Relaxed structures from a DFT study of a free-standing 0.76 nm thick (110) film of Cu (Fm-3m); 6 atomic layers, with 5.5 F atoms/nm² adsorbed in an ordered layer on the top face

They can include metastable forms, forms that only their symmetry keeps from distorting, and reference structures, such as a clean host or a free molecule. Many lattices were held, and may come from another functional.

A film (12 Cu and 1 F atoms), relaxed in PBEsol:
13
Lattice="2.5284 3.5756 0 -2.5284 3.5756 0 0 0 21.3" pbc="T T F"
Cu -1.205 1.782 7.611
Cu -1.205 5.37 7.611
Cu 0.059 3.576 8.75
Cu -2.448 3.575 8.75
Cu -1.17 1.784 10.041
Cu -1.17 5.367 10.041
Cu -2.424 3.576 11.307
Cu 0.113 3.576 11.303
Cu -1.152 1.817 12.537
Cu -1.152 5.335 12.537
Cu -2.4 3.576 13.776
Cu 0.095 3.576 13.772
F 1.373 3.578 15.208

A film (12 Cu and 1 F atoms), relaxed in r2SCAN:
13
Lattice="2.5284 3.5756 0 -2.5284 3.5756 0 0 0 21.3" pbc="T T F"
Cu 1.179 1.863 7.571
Cu 1.179 5.447 7.571
Cu -0.077 3.655 8.719
Cu 2.435 3.655 8.719
Cu 1.179 1.866 10.016
Cu 1.179 5.444 10.016
Cu -0.091 3.655 11.292
Cu 2.448 3.655 11.292
Cu 1.179 1.894 12.528
Cu 1.179 5.416 12.528
Cu -0.062 3.655 13.775
Cu 2.42 3.655 13.775
F -1.35 3.655 15.205

A film (12 Cu and 1 F atoms), relaxed in PBEsol:
13
Lattice="2.5284 3.5756 0 -2.5284 3.5756 0 0 0 21.3" pbc="T T F"
Cu -1.211 1.787 7.53
Cu -1.215 5.362 7.53
Cu -2.477 3.567 8.671
Cu 0.051 3.581 8.671
Cu -1.216 1.787 9.96
Cu -1.21 5.362 9.96
Cu 0.051 3.549 11.224
Cu -2.477 3.6 11.224
Cu -1.143 5.362 12.455
Cu 1.246 5.362 12.455
Cu 0.051 0.13 13.693
Cu 0.051 3.444 13.693
F 0.051 1.787 14.835

A film (12 Cu and 1 F atoms), relaxed in r2SCAN:
13
Lattice="2.5284 3.5756 0 -2.5284 3.5756 0 0 0 21.3" pbc="T T F"
Cu -1.209 1.787 7.507
Cu -1.216 5.362 7.507
Cu -2.477 3.569 8.656
Cu 0.051 3.58 8.656
Cu -1.216 1.787 9.953
Cu -1.21 5.362 9.953
Cu 0.051 3.547 11.228
Cu -2.477 3.602 11.228
Cu -1.142 5.362 12.464
Cu 1.244 5.362 12.464
Cu 0.051 0.128 13.715
Cu 0.051 3.445 13.715
F 0.051 1.787 14.854
